Relaxed structures: amorphous SiO2/HfO2 with an oxide layer of 75% Mg and 25% Te

Each slab has the added oxide between SiO2 below and HfO2 above. Learned potentials melted, quenched and relaxed it. DFT then relaxed only its middle, for up to 12 steps.

A slab (Hf24Mg6O106Si24Te2), relaxed in r2SCAN:
162
Lattice="10.5 0 0 0 10.5 0 0 0 29" pbc="T T F"
O 0.8 4.905 5.477
O 2.121 7.28 5.461
O 0.813 2.128 5.822
O 10.127 7.461 5.832
O 3.674 9.359 5.766
O 4.831 1.484 5.87
O 3.021 3.514 5.938
Si 0.868 6.426 6.045
O 6.137 9.443 6.101
Si 1.425 3.586 6.225
O 0.05 10.174 6.235
Si 4.831 10.38 6.345
Si 3.241 7.932 6.433
Si 4.372 2.923 6.626
O 5.405 4.219 6.611
O 4.287 6.705 6.617
Si 9.913 8.779 6.785
O 6.742 6.724 6.854
Si 0.687 0.964 6.972
O 8.355 8.876 7.015
Si 6.857 8.357 7.097
Si 5.452 5.758 7.224
O 2.126 0.716 7.715
O 1.055 6.288 7.663
O 1.073 3.748 7.801
O 4.603 10.493 7.937
O 2.691 8.242 7.95
O 10.264 1.556 8.196
O 4.023 2.496 8.169
O 0.096 8.623 8.248
Si 3.498 0.993 8.567
Si 1.317 7.613 8.553
O 6.269 8.581 8.583
O 5.309 5.519 8.831
Si 0.381 2.865 8.955
O 9.578 3.454 9.776
Mg 7.66 2.927 9.934
O 3.328 0.638 10.112
O 7.557 1.028 10.083
O 1.598 2.745 10.052
O 1.626 7.228 10.071
O 3.619 4.633 10.206
Si 6.122 8.336 10.168
Si 5.197 5.219 10.436
O 6.407 4.149 10.691
O 6.125 6.798 10.699
O 4.867 9.128 10.734
O 7.58 8.756 10.896
Si 2.523 3.753 10.977
O 9.834 6.346 10.977
Te 8.659 10.446 11.086
Si 0.889 6.46 11.29
Si 3.755 10.141 11.32
O 1.355 4.862 11.492
Mg 9.711 4.372 11.627
Mg 8.053 6.853 11.556
O 2.469 9.363 11.909
O 3.276 2.849 12.086
O 4.826 5.326 12.172
O 4.355 0.475 12.537
O 8.123 5.218 12.525
O 5.99 2.434 12.645
O 1.177 7.257 12.653
O 8.16 0.301 12.777
Si 4.437 2.036 12.945
O 9.574 2.906 12.896
Hf 6.521 4.362 13.074
Si 2.319 8.303 13.142
O 3.761 7.53 13.237
Si 4.214 6.018 13.551
Mg 7.602 1.657 14.085
O 3.026 5.179 14.182
Si 10.257 3.064 14.326
O 5.644 5.875 14.344
O 4.177 2.306 14.497
O 1.279 2.636 14.575
O 1.94 8.898 14.576
O 6.936 3.503 14.863
O 10.158 4.603 14.883
O 7.451 8.781 14.917
O 9.381 1.939 15.277
O 6.402 0.756 15.364
Hf 2.801 3.663 15.527
O 4.766 9.21 15.552
Si 6.351 9.627 15.676
O 8.202 6.051 15.913
O 4.652 4.182 16.18
Hf 6.395 5.214 16.236
Si 9.69 5.448 16.181
Hf 3.044 8.776 16.258
Hf 5.416 2.264 16.407
Mg 8.506 8.183 16.478
Te 0.08 1.056 16.568
O 10.402 6.819 16.693
O 3.436 1.968 16.917
O 9.867 9.858 16.863
O 2.107 4.534 17.11
O 6.715 9.393 17.255
O 9.751 4.514 17.511
O 5.874 6.619 17.481
O 3.292 7.205 17.45
O 6.621 3.731 17.588
O 2.653 10.028 17.656
O 9.729 1.611 18.114
O 6.031 1.354 18.169
Si 4.62 6.972 18.405
O 8.74 8.16 18.519
Hf 2.86 1.361 18.826
Hf 10.001 6.634 18.755
Hf 2.652 4.456 18.998
Hf 9.849 9.75 19.132
Hf 6.169 9.959 19.059
O 1.407 2.837 19.162
O 4.756 8.372 19.181
O 4.127 3.012 19.269
Hf 9.789 3.535 19.285
O 0.714 8.176 19.251
Hf 6.272 3.03 19.387
Mg 2.552 8.907 19.422
O 4.299 5.753 19.459
O 1.187 0.236 19.637
O 0.96 5.417 19.644
O 8.566 5.45 19.611
O 4.382 0.33 19.717
O 8.02 10.492 19.699
O 8.118 2.703 19.819
O 2.805 4.241 21.27
O 6.302 4.243 21.272
O 9.804 4.237 21.274
O 2.804 9.489 21.286
O 6.303 9.49 21.287
O 9.803 9.486 21.285
O 2.805 1.515 21.474
O 6.307 1.515 21.476
O 9.805 1.51 21.479
O 2.804 6.767 21.471
O 6.309 6.767 21.476
O 9.806 6.765 21.472
Hf 1.056 0.401 21.77
Hf 4.555 0.402 21.77
Hf 8.054 0.4 21.772
Hf 1.055 5.652 21.756
Hf 4.555 5.655 21.756
Hf 8.057 5.653 21.76
Hf 2.806 2.991 22.856
Hf 6.305 2.991 22.857
Hf 9.806 2.986 22.858
Hf 2.805 8.234 22.866
Hf 6.307 8.236 22.867
Hf 9.807 8.233 22.866
O 1.058 4.281 23.227
O 4.551 4.283 23.227
O 8.051 4.28 23.229
O 1.055 9.528 23.242
O 4.554 9.528 23.242
O 8.05 9.527 23.243
O 1.056 1.843 23.288
O 4.556 1.844 23.287
O 8.055 1.842 23.292
O 1.054 7.087 23.287
O 4.555 7.088 23.286
O 8.06 7.087 23.29

A slab (Hf24Mg6O106Si24Te2), relaxed in r2SCAN:
162
Lattice="10.5 0 0 0 10.5 0 0 0 28" pbc="T T F"
O 8.537 1.519 5.042
O 7.318 6.586 5.144
O 7.627 9.33 5.078
O 8.149 4.062 5.317
O 9.685 7.836 5.274
O 0.241 3.421 5.385
O 1.026 5.926 5.548
Si 9.214 2.897 5.701
O 5.529 4.662 5.689
Si 8.112 7.9 5.708
Si 7.677 0.293 5.773
O 2.837 4.144 5.936
Si 7.079 5.138 5.878
Si 0.442 7.311 6.127
O 6.146 0.677 6.206
Si 1.261 4.443 6.186
O 1.574 8.473 6.393
Si 4.309 4.074 6.614
O 4.557 2.524 6.927
O 8.451 0.153 7.19
O 9.367 2.627 7.299
O 7.882 7.853 7.329
Si 5.653 1.527 7.525
O 7.405 5.312 7.47
O 10.353 6.924 7.577
O 3.285 7.091 7.69
O 0.984 4.418 7.805
Si 2.449 8.462 7.776
O 4.376 4.827 8.049
Si 8.473 1.536 8.059
O 7.002 2.208 8.129
O 3.362 9.729 8.124
Si 7.291 6.694 8.318
O 5.745 7.101 8.467
Si 4.351 6.326 8.625
O 5.2 0.761 8.84
Si 0.165 7.439 9.116
O 1.443 8.43 9.054
Si 3.802 0.169 9.297
Si 0.862 4.529 9.419
O 9.108 1.201 9.469
O 2.7 1.277 9.535
O 7.738 6.171 9.805
O 0.581 6.07 9.874
O 9.565 8.316 9.94
O 2.231 3.877 9.968
O 3.932 6.439 10.143
O 10.203 3.746 10.328
O 7.24 9.547 10.358
O 4.395 9.816 10.593
Si 2.575 2.462 10.664
O 6.466 3.889 10.93
Mg 10.179 1.422 10.998
Si 8.702 9.146 11.042
Si 7.234 5.328 11.11
Si 5.953 10.106 11.149
O 4.109 2.656 11.221
Mg 3.973 7.845 11.338
O 6.186 1.157 11.552
O 1.498 1.929 11.686
Si 5.644 2.713 11.703
Si 9.833 4.021 11.919
O 9.338 10.335 11.921
O 8.562 5.046 11.983
O 6.286 6.337 12.008
O 8.276 8.035 12.205
O 5.766 8.942 12.347
O 9.383 2.579 12.598
Si 6.806 7.683 12.753
O 2.852 8.058 12.769
O 0.461 4.58 12.914
O 5.599 3.02 13.316
Mg 8.7 0.89 13.588
Te 3.461 3.009 13.962
Te 10.365 6.773 14.168
Si 2.587 8.493 14.24
O 1.857 9.981 14.239
O 6.833 0.316 14.348
O 6.642 7.65 14.331
Mg 10.406 3.253 14.359
O 1.709 2.285 14.64
O 1.534 7.379 14.942
O 10.216 0.92 15.022
Mg 6.328 2.172 14.984
Si 1.328 0.728 15.09
O 4.193 1.696 15.147
O 3.717 4.474 15.118
O 9.982 5.169 15.211
O 3.896 8.579 15.227
Hf 5.941 9.312 15.168
O 9.345 7.907 15.256
O 8.249 2.412 15.392
O 1.94 0.584 16.614
O 7.248 9.115 16.668
Hf 9.222 1.613 16.891
O 5.549 2.996 16.87
O 0.195 3.1 16.882
O 5.361 6.603 16.901
Hf 4.335 4.844 16.987
O 4.979 10.195 16.97
Hf 9.632 4.948 17.205
O 0.109 6.755 17.205
Mg 3.941 8.052 17.22
O 9.936 10.113 17.247
Hf 3.868 1.421 17.306
Hf 9.098 8.253 17.293
O 8.132 6.255 17.522
O 3.053 3.333 17.64
O 2.963 6.052 17.766
O 8.374 3.54 17.972
O 7.601 1.106 18.072
O 2.354 8.637 18.17
Hf 6.495 6.754 18.543
Hf 6.449 9.963 18.451
Hf 1.107 10.183 18.475
Hf 1.333 2.932 18.596
Hf 6.622 2.906 18.556
Hf 1.42 6.884 18.624
O 2.517 1.196 18.873
O 5.555 4.812 18.895
O 7.749 8.411 18.92
O 5.216 1.346 18.997
O 10.434 1.46 18.99
O 0.346 4.83 18.952
O 5.15 8.323 18.976
O 10.475 8.418 19.09
O 1.173 3.101 20.681
O 6.42 3.106 20.66
O 1.171 6.606 20.683
O 6.418 6.61 20.662
O 1.173 10.108 20.682
O 6.418 10.117 20.658
O 3.891 3.108 20.864
O 9.146 3.103 20.868
O 3.889 6.61 20.86
O 9.146 6.607 20.871
O 3.889 10.11 20.862
O 9.145 10.106 20.866
Hf 5.008 1.359 21.143
Hf 5.007 4.86 21.143
Hf 5.006 8.361 21.141
Hf 10.263 1.355 21.163
Hf 10.26 4.855 21.165
Hf 10.261 8.357 21.165
Hf 7.668 3.104 22.249
Hf 7.669 6.608 22.25
Hf 7.669 10.108 22.247
Hf 2.428 3.106 22.262
Hf 2.428 6.607 22.263
Hf 2.428 10.107 22.263
O 1.132 1.359 22.64
O 6.376 1.364 22.619
O 1.131 4.857 22.639
O 6.375 4.861 22.617
O 1.132 8.359 22.64
O 6.376 8.366 22.612
O 3.577 1.356 22.68
O 8.818 1.354 22.681
O 3.575 4.859 22.678
O 8.815 4.854 22.681
O 3.576 8.357 22.679
O 8.816 8.358 22.683

A slab (Hf24Mg6O106Si24Te2), relaxed in r2SCAN:
162
Lattice="10.5 0 0 0 10.5 0 0 0 28" pbc="T T F"
O 0.289 7.352 5.062
O 8.168 8.371 5.061
O 7.539 0.433 5.221
O 5.524 9.154 5.192
O 8.546 5.795 5.27
O 2.95 8.216 5.267
O 7.878 3.098 5.596
Si 9.219 7.242 5.595
Si 7.068 9.426 5.662
O 3.415 0.221 5.923
Si 4.06 9.236 5.922
O 9.895 1.526 5.989
O 10.325 4.081 5.967
Si 1.636 7.568 5.989
Si 8.265 1.59 6.098
O 1.94 2.366 6.116
Si 8.732 4.411 6.089
Si 0.412 2.685 6.532
O 2.099 6.208 6.761
Si 2.875 1.327 6.967
O 9.375 7.399 7.213
O 1.203 8.597 7.178
O 7.112 9.356 7.294
O 4.313 8.902 7.473
O 4.19 2.051 7.612
O 8.316 4.594 7.633
O 7.849 1.303 7.676
O 6.387 6.738 7.826
O 9.588 9.929 7.926
Si 10.303 8.498 7.976
O 1.874 0.763 8.157
O 0.317 2.795 8.161
O 5.764 4.244 8.162
O 3.12 4.274 8.187
Si 2.657 5.803 8.236
Si 6.968 5.25 8.335
Si 5.113 7.704 8.311
Si 8.041 10.284 8.262
Si 4.426 3.384 8.515
O 3.954 6.67 8.692
Si 0.986 1.727 9.181
O 1.504 5.955 9.335
O 0.011 8.081 9.522
O 5.606 8.47 9.649
O 7.293 5.251 9.91
O 7.714 10.088 9.879
O 10.453 0.906 10.039
O 1.906 2.703 10.125
O 4.61 3.119 10.097
Si 0.504 6.746 10.3
O 7.974 7.617 10.626
Si 6.862 8.785 10.567
O 9.771 5.761 10.661
Si 8.208 6.018 10.973
Mg 9.09 0.503 11.151
O 5.263 0.999 11.522
Si 4.887 2.54 11.62
Si 1.976 3.175 11.651
O 1.19 7.178 11.701
O 1.924 4.75 12.083
O 6.494 8.999 12.098
O 0.622 2.569 12.303
O 3.323 2.609 12.334
O 5.861 3.413 12.528
O 7.757 5.748 12.486
Si 1.677 6.146 12.858
Mg 5.353 10.345 12.974
O 9.263 0.854 13.072
Mg 6.867 7.345 13.109
Si 10.14 2.194 13.5
O 3.064 6.76 13.45
Mg 7.204 4.032 13.73
O 10.315 8.712 13.921
O 9.225 3.413 13.96
O 0.622 6.021 14.125
O 4.245 9.137 14.138
O 6.697 0.398 14.285
Si 4.096 7.525 14.422
O 5.547 6.832 14.452
O 7.762 8.301 14.544
Hf 8.744 9.985 14.628
O 0.667 1.644 14.684
O 3.433 0.974 14.955
Te 2.381 2.474 15.042
Mg 9.573 4.821 15.284
O 7.589 5.287 15.449
Te 0.462 7.778 15.413
O 6.955 2.807 15.533
Si 6.783 1.22 15.682
O 3.522 7.653 15.953
Hf 7.204 7.19 16.099
Hf 4.106 9.837 16.143
O 9.612 6.606 16.202
O 8.113 0.47 16.264
O 9.856 9.233 16.275
O 5.505 0.868 16.679
O 1.848 2.485 16.84
O 5.809 8.728 16.781
O 2.482 5.139 16.884
Hf 6.989 4.155 17.2
O 2.484 10.085 17.163
O 9.35 4.073 17.255
O 5.973 6.031 17.273
O 5.207 3.478 17.507
Hf 4.033 6.218 17.474
O 10.025 1.002 17.867
O 7.962 7.742 17.97
Hf 9.406 9.513 18.241
Hf 1.738 1.018 18.392
Hf 9.489 6.11 18.412
O 7.356 2.435 18.485
Hf 2.272 3.98 18.491
O 0.102 7.806 18.462
Hf 5.389 1.762 18.58
Hf 9.373 2.626 18.725
O 3.945 7.784 18.688
O 3.428 2.205 18.765
Hf 5.915 8.639 18.773
O 7.825 5.08 19.041
O 4.677 10.275 18.96
O 3.829 5.074 19.135
O 0.633 5.198 19.103
O 7.535 9.986 19.116
O 0.818 2.69 19.218
Mg 1.974 8.144 19.166
O 0.758 9.966 19.227
O 2.342 1.235 20.731
O 5.838 1.231 20.729
O 9.341 1.229 20.729
O 2.334 6.483 20.725
O 5.841 6.48 20.727
O 9.344 6.48 20.727
O 2.34 3.956 20.92
O 5.841 3.955 20.921
O 9.341 3.951 20.916
O 2.341 9.208 20.922
O 5.841 9.204 20.919
O 9.341 9.204 20.918
Hf 0.59 5.074 21.209
Hf 4.09 5.072 21.208
Hf 7.593 5.071 21.209
Hf 0.592 10.324 21.212
Hf 4.092 10.325 21.213
Hf 7.591 10.322 21.211
Hf 2.34 2.489 22.313
Hf 5.84 2.487 22.312
Hf 9.341 2.487 22.311
Hf 2.339 7.737 22.309
Hf 5.84 7.737 22.309
Hf 9.341 7.736 22.31
O 0.591 1.197 22.684
O 4.091 1.197 22.686
O 7.59 1.196 22.681
O 0.589 3.638 22.738
O 4.09 3.639 22.738
O 7.592 3.638 22.739
O 0.59 6.446 22.683
O 4.087 6.447 22.676
O 7.593 6.446 22.679
O 0.59 8.888 22.739
O 4.091 8.887 22.738
O 7.59 8.887 22.738

A slab (Hf24Mg6O106Si24Te2), relaxed in r2SCAN:
162
Lattice="10.5 0 0 0 10.5 0 0 0 29" pbc="T T F"
O 8.62 4.161 5.414
O 5.714 4.137 5.606
O 0.747 5.16 5.572
O 2.702 7.331 5.699
O 5.277 7.773 5.886
O 3.892 2.138 6.034
O 7.341 6.293 6.023
Si 7.195 4.681 6.084
Si 10.064 4.243 6.233
O 3.81 9.864 6.211
O 3.202 4.806 6.322
Si 2.022 5.938 6.288
Si 4.367 3.67 6.456
Si 3.845 8.242 6.453
O 0.061 2.708 6.582
Si 6.628 7.547 6.739
O 7.486 8.92 6.672
O 9.301 0.423 6.852
Si 3.911 0.792 6.992
Si 8.727 9.537 7.503
O 7.202 4.192 7.622
O 9.757 8.275 7.585
Si 9.943 1.676 7.707
O 9.688 4.899 7.685
O 1.394 6.51 7.671
O 2.667 0.768 8.002
O 5.21 1.019 7.988
O 4.679 3.568 8.046
O 3.847 7.892 8.057
O 6.277 7.185 8.306
Si 0.535 7.675 8.392
Si 8.517 4.153 8.542
O 1.433 8.998 8.635
O 8.979 2.593 8.658
O 0.371 0.977 8.838
Si 1.675 0.043 9.039
Si 5.148 2.332 8.974
O 8.257 10.079 8.953
Si 4.896 7.31 9.164
O 0.17 7.026 9.836
O 8.271 4.971 9.876
O 4.985 8.74 9.927
O 3.983 2.035 10.098
O 6.397 2.594 10.052
O 4.637 6.131 10.201
O 2.254 0.101 10.546
Si 8.265 9.98 10.582
O 9.514 9.184 11.044
O 8.139 0.989 11.141
Si 3.418 1.01 11.203
Si 0.741 6.378 11.197
O 2.345 6.566 11.192
O 10.492 4.934 11.323
Si 7.281 2.297 11.42
Si 8.828 4.937 11.405
Si 5.343 9.106 11.426
O 6.971 9.21 11.47
Si 3.893 6.51 11.607
O 4.622 0.018 11.8
O 8.287 3.47 11.899
O 8.269 6.142 12.264
O 4.614 7.859 12.253
Mg 8.92 7.95 12.349
O 2.9 1.768 12.525
O 0.301 7.141 12.572
O 4.019 5.319 12.653
O 6.452 2.02 12.876
O 6.321 4.943 13.697
Mg 4.318 1.931 13.798
O 9.784 8.964 13.814
Si 4.747 5.139 14.074
Te 1.376 0.984 14.234
Te 0.919 7.763 14.351
Si 6.975 1.816 14.472
O 0.793 2.743 14.667
O 4.051 3.805 14.699
Si 7.601 4.868 14.697
O 8.26 0.893 14.779
O 9.211 4.862 14.783
O 1.437 6.037 14.859
O 4.524 6.437 15.045
O 7.517 3.235 15.126
O 2.956 1.144 15.199
O 5.596 1.507 15.206
O 7.15 8.659 15.153
Mg 2.036 4.279 15.393
Hf 8.892 9.536 15.461
O 0.314 0.277 15.73
O 7.074 5.878 15.886
O 10.237 7.752 15.881
Hf 9.668 3.2 15.959
Hf 5.754 7.659 16.015
Mg 4.471 2.676 16.437
O 0.535 4.246 16.888
O 2.952 3.861 17.13
Mg 0.36 6.261 17.06
O 4.935 9.03 17.241
O 8.511 3.981 17.468
O 9.121 9.628 17.506
O 1.938 9.285 17.61
O 5.499 4.058 17.667
O 2.235 6.464 17.659
Hf 0.448 0.115 17.84
O 9.884 1.918 17.752
Mg 3.53 10.481 17.831
Hf 7.166 5.336 17.895
O 5.544 6.682 17.87
O 4.586 1.554 18.058
Hf 3.856 5.472 18.134
O 8.105 6.976 18.212
O 1.911 1.387 18.436
Hf 1.731 3.287 18.699
O 0.113 7.185 18.921
Hf 1.95 7.951 19.132
O 7.259 1.704 19.224
Hf 5.585 2.675 19.23
Hf 8.822 2.908 19.181
Hf 5.246 8.355 19.194
Hf 8.967 8.432 19.16
O 0.08 3.972 19.644
O 3.506 4.096 19.607
O 3.742 6.928 19.59
O 3.671 9.521 19.636
O 7.179 4.303 19.676
O 7.062 9.162 19.665
O 0.152 9.689 19.657
O 1.868 3.001 21.304
O 5.367 3.006 21.301
O 8.875 3.001 21.303
O 1.871 8.25 21.311
O 8.879 8.249 21.312
O 5.37 8.254 21.309
O 1.867 0.278 21.506
O 5.369 0.28 21.501
O 8.871 0.276 21.505
O 1.87 5.528 21.504
O 5.371 5.532 21.496
O 8.872 5.529 21.501
Hf 0.121 4.415 21.789
Hf 3.62 4.418 21.785
Hf 7.12 4.419 21.784
Hf 0.121 9.664 21.797
Hf 3.617 9.666 21.794
Hf 7.119 9.667 21.793
Hf 1.868 1.755 22.891
Hf 5.368 1.756 22.885
Hf 8.869 1.753 22.889
Hf 1.871 7.001 22.896
Hf 5.372 7.002 22.891
Hf 8.874 7 22.895
O 0.117 0.607 23.32
O 3.619 0.61 23.316
O 7.117 0.609 23.314
O 0.118 3.049 23.265
O 7.117 3.049 23.255
O 3.617 3.05 23.26
O 0.12 5.854 23.317
O 3.624 5.855 23.313
O 7.121 5.856 23.312
O 0.124 8.296 23.274
O 3.619 8.298 23.267
O 7.122 8.298 23.265

A slab (Hf24Mg6O106Si24Te2), relaxed in r2SCAN:
162
Lattice="10.5 0 0 0 10.5 0 0 0 28" pbc="T T F"
O 6.755 5.609 5.245
O 3.919 6.022 5.235
O 9.316 6.219 5.252
O 10.026 8.776 5.251
O 8.464 3.611 5.419
O 1.366 6.71 5.418
O 8.96 0.891 5.634
Si 8.218 5.173 5.818
Si 10.4 7.28 5.819
O 2.693 2.35 5.932
Si 5.292 5.45 5.918
O 5.055 3.831 5.986
O 0.951 0.298 6.099
Si 9.948 10.167 6.102
Si 8.991 2.382 6.338
Si 2.692 6.386 6.269
O 4.995 1.237 6.626
Si 4.161 2.634 6.604
O 0.071 2.704 6.611
Si 1.38 1.749 6.697
O 3.12 7.67 7.163
O 5.299 9.043 7.238
O 5.401 6.365 7.285
O 2.547 5.173 7.362
O 8.339 5.241 7.437
O 10.437 7.407 7.45
O 9.418 9.768 7.6
O 8.08 2.36 7.692
Si 5.199 0.071 7.752
Si 4.609 7.704 7.821
O 3.86 3.095 8.126
O 1.715 1.569 8.261
Si 9.597 8.398 8.45
O 6.625 0.3 8.46
O 3.906 0.121 8.731
Si 3.162 4.442 8.69
O 8.208 7.57 8.719
Si 8.342 5.941 8.878
Si 7.352 1.64 9.008
Si 2.659 0.823 9.403
O 4.616 7.774 9.427
O 1.832 4.124 9.641
O 9.891 5.964 9.63
O 4.131 5.291 9.692
O 6.113 2.427 9.769
O 10.08 8.903 9.834
O 7.416 5.241 9.982
O 8.479 1.239 10.095
O 1.89 10.106 10.175
O 3.446 1.766 10.447
Si 4.49 6.632 10.576
Si 5.024 1.954 10.94
Si 0.615 9.461 10.912
O 10.222 2.884 10.953
Si 0.993 3.883 11.009
Si 10.193 6.662 11.107
Si 9.411 1.507 11.396
O 5.931 6.671 11.423
Si 7.403 5.953 11.474
O 8.66 7.025 11.536
O 0.72 7.926 11.617
O 10.397 0.195 11.657
O 0.624 5.392 11.73
O 5.592 0.738 11.775
O 3.491 7.037 11.759
O 4.673 3.228 11.943
O 1.92 3.188 12.115
O 8.563 1.58 12.752
O 7.615 5.037 12.755
Si 3.341 3.278 12.856
Mg 2.125 6.295 12.999
Mg 4.645 8.413 13.071
Mg 6.726 0.856 13.289
O 3.287 4.732 13.575
O 3.117 9.423 13.552
O 9.842 6.873 14.047
O 3.425 2.265 14.089
Te 5.385 5.196 14.204
O 5.029 6.968 14.254
O 5.65 9.846 14.312
Hf 8.84 5.276 14.446
O 9.712 3.5 14.468
O 6.862 2.342 14.738
Si 2.157 8.789 14.652
O 0.804 9.682 14.732
O 8.215 10.245 14.711
Mg 3.881 0.452 14.822
O 1.928 7.158 14.764
Mg 9.539 8.667 14.836
Hf 8.831 1.839 14.952
O 6.951 5.554 15.291
Hf 2.793 3.25 15.913
O 4.7 4.382 15.868
O 1.495 4.654 16.025
Te 6.679 9.738 16.009
O 2.908 9.211 16.108
O 7.827 8.13 16.193
O 10.133 1.03 16.43
O 2.319 1.333 16.364
O 4.81 1.451 16.383
O 9.511 5.531 16.415
Hf 0.949 6.456 16.586
Hf 6.182 2.948 16.738
O 5.39 8.278 16.702
O 0.014 8.37 16.691
O 8.001 2.177 16.919
Hf 1.157 10.256 16.863
Hf 6.516 6.558 17.132
O 7.103 4.596 17.637
O 2.564 6.827 17.721
O 3.07 3.312 17.879
Hf 3.864 8.5 18.087
O 8.005 10.034 18.116
Hf 9.16 1.232 18.213
Hf 3.834 1.296 18.186
Hf 9.02 4.89 18.236
Hf 9.122 8.39 18.192
Mg 3.517 5.172 18.43
O 2.558 10.124 18.393
O 7.878 6.811 18.503
O 5.444 2.697 18.599
O 10.007 3.128 18.63
O 10.436 6.479 18.598
O 5.044 6.558 18.563
O 5.064 10.127 18.645
O 10.481 10.12 18.642
O 3.969 1.334 20.3
O 9.22 1.339 20.298
O 3.973 4.835 20.3
O 9.223 4.84 20.299
O 3.975 8.34 20.303
O 9.226 8.332 20.301
O 1.244 1.334 20.494
O 6.494 1.335 20.497
O 1.248 4.835 20.496
O 6.498 4.836 20.494
O 1.253 8.334 20.494
O 6.5 8.333 20.496
Hf 0.13 3.085 20.781
Hf 5.38 3.086 20.784
Hf 0.132 6.585 20.784
Hf 5.384 6.584 20.785
Hf 0.133 10.083 20.78
Hf 5.381 10.083 20.785
Hf 2.715 1.333 21.883
Hf 7.965 1.335 21.882
Hf 2.716 4.832 21.884
Hf 7.967 4.835 21.884
Hf 2.719 8.333 21.886
Hf 7.969 8.334 21.884
O 9.257 3.087 22.25
O 9.259 10.087 22.248
O 1.566 3.082 22.31
O 4.007 3.084 22.253
O 6.817 3.087 22.311
O 1.569 6.585 22.314
O 4.01 6.582 22.253
O 6.82 6.584 22.313
O 9.261 6.584 22.256
O 1.568 10.083 22.31
O 4.01 10.085 22.258
O 6.819 10.083 22.311

A slab (Hf24Mg6O106Si24Te2), relaxed in r2SCAN:
162
Lattice="10.5 0 0 0 10.5 0 0 0 29" pbc="T T F"
O 10.09 9.16 5.491
O 9.346 1.275 5.575
O 10.116 6.56 5.56
O 9.196 4.045 5.706
O 2.081 8.043 5.8
Si 0.441 7.893 6.072
O 7.469 5.895 6.241
Si 9.2 10.285 6.266
Si 9.087 5.543 6.351
O 4.703 9.292 6.39
O 7.614 9.796 6.363
Si 9.341 2.633 6.495
O 4.55 5.86 6.547
O 5.853 1.203 6.557
Si 3.198 8.731 6.872
Si 6.062 10.117 6.902
O 5.995 3.833 7.018
Si 6.083 5.442 7.014
O 0.166 2.857 7.397
Si 6.465 2.39 7.5
O 8.076 2.392 7.475
O 2.293 9.936 7.466
Si 3.392 6.002 7.748
O 0.282 7.858 7.713
O 10.027 10.475 7.672
O 1.754 5.787 7.815
O 9.614 5.577 7.928
O 3.493 7.612 8.025
Si 1.002 10.329 8.366
O 6.267 6.156 8.457
Si 0.398 6.431 8.524
O 6.15 9.936 8.518
O 3.85 4.76 8.718
O 1.461 1.271 8.947
Si 0.568 2.601 8.94
O 6.029 2.026 9.018
O 1.532 3.782 9.492
Si 5.993 0.516 9.719
O 8.11 7.818 9.716
Si 6.96 6.633 9.795
O 0.87 9.509 9.787
O 9.803 2.637 9.922
Si 3.018 4.115 10.02
O 0.104 6.629 10.104
O 4.426 0.293 10.172
O 8.088 5.585 10.487
O 3.661 2.754 10.607
Si 9.116 6.904 10.71
O 7.011 0.257 10.874
O 5.815 6.914 10.881
Si 3.629 1.241 11.175
Si 0.84 10.236 11.24
O 2.973 5.153 11.252
O 9.98 0.616 11.45
O 2.143 0.662 11.49
Si 9.735 2.245 11.504
O 8.18 2.522 11.955
Mg 7.83 9.467 11.968
O 8.888 7.531 12.153
Te 7.112 4.033 12.312
Si 5.469 7.311 12.426
O 0.695 9.128 12.403
O 0.2 2.984 12.516
O 4.362 1.171 12.636
O 3.869 7.157 12.624
Si 2.962 5.755 12.773
O 6.035 8.786 12.76
O 1.482 6.122 13.297
O 8.396 4.809 13.445
O 6.102 3.001 13.493
O 6.185 6.315 13.507
O 8.764 9.678 13.712
Mg 5.074 10.162 13.668
Si 10.356 9.374 13.78
Mg 8.176 6.792 13.855
O 3.64 4.898 13.965
Mg 10.058 3.908 14.057
Te 2.946 1.599 14.219
O 0.51 0.193 14.499
O 0.034 8.077 14.722
O 3.385 10.359 14.735
O 6.4 0.64 14.812
Si 6.032 2.214 14.91
Mg 4.752 6.133 14.999
Hf 1.253 6.643 15.238
O 4.421 2.354 15.349
Mg 7.784 9.81 15.425
O 10.361 5.242 15.516
O 3.259 7.422 15.511
O 7.669 7.72 15.56
O 9.863 2.725 15.689
O 2.029 2.124 15.873
O 6.897 3.123 15.901
Hf 0.16 0.992 16.229
O 5.738 6.306 16.815
O 8.848 0.232 16.906
Si 7.264 6.865 16.854
Hf 3.019 8.723 17.007
Hf 10.151 4.035 17.206
O 8.267 5.505 17.249
O 1.285 7.45 17.169
O 1.557 10.235 17.235
Hf 2.964 3.236 17.314
O 1.661 4.808 17.29
O 4.729 9.723 17.301
O 4.749 4.144 17.608
Hf 6.838 3.623 17.781
O 0.826 2.362 17.978
O 7.467 7.696 18.227
O 8.668 2.835 18.261
O 6.322 1.837 18.405
O 3.445 7.308 18.513
O 3.383 1.835 18.614
Hf 8.326 0.83 18.801
Hf 4.784 5.826 18.826
Hf 1.511 6.337 18.833
Hf 4.953 0.377 18.853
Hf 1.566 0.73 18.988
Hf 8.809 6.548 19.148
O 10.238 4.986 19.165
O 10.403 7.534 19.349
O 10.147 0.078 19.391
O 3.115 4.891 19.442
O 6.651 5.003 19.381
O 6.788 10.115 19.446
O 3.136 9.969 19.468
O 1.442 0.827 21.063
O 4.953 0.822 21.067
O 8.453 0.827 21.065
O 1.437 6.075 21.06
O 4.953 6.072 21.062
O 8.441 6.078 21.063
O 1.448 8.802 21.25
O 4.945 3.546 21.252
O 1.442 3.551 21.254
O 8.443 3.551 21.256
O 4.95 8.799 21.255
O 8.449 8.8 21.26
Hf 3.194 4.665 21.541
Hf 6.694 4.669 21.546
Hf 10.191 4.67 21.544
Hf 3.199 9.918 21.547
Hf 6.701 9.918 21.549
Hf 10.198 9.922 21.547
Hf 1.443 2.085 22.645
Hf 4.946 2.084 22.646
Hf 8.445 2.084 22.646
Hf 1.444 7.335 22.64
Hf 4.947 7.332 22.643
Hf 8.447 7.332 22.648
O 3.195 0.793 23.014
O 6.702 0.794 23.018
O 10.198 0.794 23.02
O 3.195 6.042 23.006
O 6.696 6.042 23.019
O 10.192 6.043 23.016
O 3.194 3.234 23.071
O 6.691 3.235 23.075
O 10.193 3.236 23.073
O 3.195 8.482 23.072
O 6.695 8.484 23.077
O 10.201 8.485 23.073
